Relaxed surfaces of Y4IrCu3 (Im-3m)

Miller indices refer to the conventional cell with roughly a = 6.9 Å. A slab's termination, or an adsorbate's site, needn't be the most stable one. Unless it was free, the lattice is the bulk crystal's, which may come from another functional.

A (110) slab (9 Cu, 3 Ir and 12 Y atoms), relaxed in r2SCAN with the first 8 atoms held:
24
Lattice="5.9672 0 0 -1.9891 5.6259 0 0 0 27.4804" pbc="T T F"
Ir 0 0 12.522
Y 2.984 0 12.522
Y -0.995 2.813 12.522
Cu 1.989 2.813 12.522
Y 0.995 1.406 14.958
Cu 3.978 1.406 14.958
Cu 0 4.219 14.958
Y 2.984 4.219 14.958
Y 2.984 0 7.546
Y -0.995 2.813 7.546
Cu 0 0 7.903
Ir 1.989 2.813 7.931
Cu 4.008 1.385 9.907
Cu -0.03 4.241 9.907
Y 0.999 1.413 10.103
Y 2.979 4.213 10.103
Y 2.984 0 17.374
Y -0.995 2.813 17.374
Cu 0 0 17.574
Ir 1.989 2.813 17.588
Cu 4.011 1.383 19.607
Cu -0.033 4.243 19.607
Y 1.009 1.428 19.854
Y 2.969 4.198 19.854

A (211) slab (12 Cu, 4 Ir and 16 Y atoms), relaxed in r2SCAN with the first 12 atoms held:
32
Lattice="5.9672 0 0 0 9.7443 0 0 0 26.5518" pbc="T T F"
Cu 0 0 11.869
Y 2.984 0 11.869
Ir 0 4.872 11.869
Y 2.984 4.872 11.869
Y 0.995 2.436 13.276
Cu 3.978 2.436 13.276
Y 0.995 7.308 13.276
Cu 3.978 7.308 13.276
Ir 1.989 0 14.682
Y 4.973 0 14.682
Cu 1.989 4.872 14.682
Y 4.973 4.872 14.682
Y 3.482 2.222 7.633
Cu 0.5 2.397 8.06
Y 1.153 9.558 8.94
Y 1.06 4.948 9.089
Ir 4.101 0.203 9.3
Cu 4.02 4.569 9.267
Cu 2.19 2.458 10.132
Y 4.753 7.332 10.308
Y 5.163 2.418 10.559
Cu 1.751 7.292 10.591
Cu 0.239 2.42 15.961
Y 2.793 7.29 15.992
Y 3.203 2.46 16.244
Cu 5.766 7.33 16.42
Ir 3.856 5.076 17.252
Cu 3.936 9.441 17.285
Y 0.929 0.076 17.463
Y 0.836 4.686 17.611
Cu 1.489 7.269 18.492
Y 4.474 7.094 18.919

A (321) slab (18 Cu, 6 Ir and 24 Y atoms), relaxed in r2SCAN with the first 16 atoms held:
48
Lattice="5.9672 0 0 -1.9891 14.8847 0 0 0 25.4283" pbc="T T F"
Y 0.995 5.316 11.333
Cu 3.978 5.316 11.333
Ir 0 12.758 11.333
Y 2.984 12.758 11.333
Cu 1.989 2.658 12.254
Y 4.973 2.658 12.254
Y 0.995 10.1 12.254
Cu 3.978 10.1 12.254
Cu 0 0 13.175
Y 2.984 0 13.175
Y -0.995 7.442 13.175
Ir 1.989 7.442 13.175
Cu 0 4.784 14.095
Y 2.984 4.784 14.095
Y -0.995 12.227 14.095
Cu 1.989 12.227 14.095
Y 1.297 8.649 7.628
Y 5.354 1.392 7.656
Cu 2.338 0.871 8.006
Ir 4.358 8.268 8.07
Y 5.148 5.707 8.432
Y 1.082 13.166 8.614
Cu 2.112 6.076 8.783
Cu 4.031 13.61 8.78
Y -1.186 10.648 9.327
Y 2.876 3.25 9.411
Ir -0.109 3.153 9.649
Cu 1.766 10.562 9.638
Cu 4.114 0.56 10.036
Cu 0.182 8 10.163
Y 1.09 0.543 10.5
Y 3.105 7.953 10.481
Y 2.867 9.594 14.915
Y 0.884 2.125 14.961
Ir 3.832 2.14 15.255
Cu -0.114 9.542 15.29
Cu 4.143 7.036 15.826
Cu 0.212 14.422 15.794
Y 1.106 6.904 15.958
Y 3.167 14.269 16.103
Ir 3.864 11.49 16.587
Cu 1.779 4.044 16.665
Y 4.772 4.337 16.864
Y 0.798 11.881 16.989
Cu 1.581 9.267 17.396
Cu -0.18 1.84 17.505
Y 2.786 1.478 17.718
Y 4.56 9.117 17.788

A (111) slab (18 Cu, 6 Ir and 24 Y atoms), relaxed in r2SCAN with the first 20 atoms held:
48
Lattice="9.7443 0 0 4.8722 8.4388 0 0 0 27.2343" pbc="T T F"
Cu 2.436 1.406 11.628
Cu 7.308 1.406 11.628
Cu 4.872 5.626 11.628
Ir 9.744 5.626 11.628
Y 4.872 2.813 12.623
Y 9.744 2.813 12.623
Y 7.308 7.032 12.623
Y 12.18 7.032 12.623
Ir 0 0 13.617
Cu 4.872 0 13.617
Cu 2.436 4.219 13.617
Cu 7.308 4.219 13.617
Y 2.436 1.406 14.612
Y 7.308 1.406 14.612
Y 4.872 5.626 14.612
Y 9.744 5.626 14.612
Ir 4.872 2.813 15.606
Cu 9.744 2.813 15.606
Cu 7.308 7.032 15.606
Cu 12.18 7.032 15.606
Cu 7.335 4.425 8.033
Cu 9.579 8.313 8.033
Ir 5.01 8.359 8.139
Y 7.314 1.403 8.53
Y 2.402 1.557 8.525
Y 4.724 5.58 8.525
Y 9.855 5.562 8.757
Cu 7.335 7.017 8.986
Ir 4.846 2.828 9.731
Cu 9.682 2.778 9.674
Cu 12.18 7.104 9.674
Y 4.828 0.021 10.652
Y 2.477 4.196 10.706
Y 7.268 4.247 10.652
Y 4.914 8.414 10.679
Y 4.855 0.003 16.515
Y 2.44 4.217 16.533
Y 7.297 4.233 16.515
Y 4.888 8.43 16.552
Cu 7.362 1.375 17.502
Ir 9.721 5.639 17.463
Cu 2.409 1.463 17.614
Cu 4.81 5.621 17.614
Y 4.953 2.766 18.479
Y 9.685 3.027 18.598
Y 7.504 6.919 18.57
Y 11.966 6.976 18.598
Cu 2.567 4.144 19.165
